Relaxed crystal structures

Ba2P7I (P21/m), relaxed in r2SCAN:
{"group": "P2_1/m", "cell": {"a": 6.435, "b": 7, "c": 12.171, "beta": 95.81}, "sites": [["Ba", "2e", 0.0777, 0.25, 0.3607], ["Ba", "2e", 0.3013, 0.25, 0.9504], ["P", "2e", 0.4985, 0.25, 0.5539], ["P", "2e", 0.8322, 0.25, 0.5941], ["P", "2e", 0.8348, 0.25, 0.7741], ["P", "4f", 0.3678, 0.508, 0.1997], ["P", "4f", 0.3668, 0.0829, 0.6869], ["I", "2e", 0.8438, 0.25, 0.0869]]}

BaAu2P4 (Fddd), relaxed in r2SCAN:
{"group": "Fddd", "origin": 2, "cell": {"a": 5.832, "b": 10.073, "c": 23.018}, "sites": [["Ba", "8a", 0.125, 0.125, 0.125], ["Au", "16g", 0.125, 0.125, 0.9539], ["P", "32h", 0.5011, 0.0414, 0.9552]]}

BaCu2P4 (Fddd), relaxed in r2SCAN:
{"group": "Fddd", "origin": 2, "cell": {"a": 5.435, "b": 10.205, "c": 18.948}, "sites": [["Ba", "8a", 0.125, 0.125, 0.125], ["Cu", "16g", 0.625, 0.125, 0.0032], ["P", "32h", 0.5577, 0.3153, 0.0707]]}

BaAg2P4 (Fddd), relaxed in r2SCAN:
{"group": "Fddd", "origin": 2, "cell": {"a": 6.011, "b": 9.854, "c": 22.683}, "sites": [["Ba", "8a", 0.125, 0.125, 0.125], ["Ag", "16g", 0.125, 0.125, 0.9562], ["P", "32h", 0.5007, 0.0428, 0.9546]]}

BaAu2P4 (C222), relaxed in r2SCAN:
{"group": "C222", "cell": {"a": 5.366, "b": 11.515, "c": 5.716}, "sites": [["Ba", "2a", 0, 0, 0], ["Au", "4g", 0, 0.321, 0], ["P", "8l", 0.3369, 0.1634, 0.3828]]}

BaHg2P2 (I41/amd), relaxed in r2SCAN:
{"group": "I4_1/amd", "origin": 2, "cell": {"a": 6.811, "c": 13.213}, "sites": [["Ba", "4a", 0, 0.75, 0.125], ["Hg", "8d", 0, 0, 0.5], ["P", "8e", 0, 0.25, 0.6284]]}

BaCaHg4P4 (I-4m2), relaxed in r2SCAN:
{"group": "I-4m2", "cell": {"a": 6.618, "c": 12.873}, "sites": [["Ba", "2a", 0, 0, 0], ["Ca", "2c", 0, 0.5, 0.25], ["P", "4e", 0, 0, 0.2507], ["P", "4f", 0, 0.5, 0.0215], ["Hg", "8i", 0.2488, 0, 0.3859]]}

BaPdP2 (Cmcm), relaxed in r2SCAN:
{"group": "Cmcm", "cell": {"a": 5.549, "b": 14.913, "c": 5.511}, "sites": [["Ba", "4c", 0, 0.6645, 0.25], ["Pd", "4c", 0, 0.0185, 0.25], ["P", "8f", 0, 0.8682, 0.0529]]}

BaAuP (P63/mmc), relaxed in r2SCAN:
{"group": "P6_3/mmc", "cell": {"a": 4.429, "c": 9.109}, "sites": [["Ba", "2a", 0, 0, 0], ["Au", "2d", "1/3", "2/3", 0.75], ["P", "2c", "1/3", "2/3", 0.25]]}
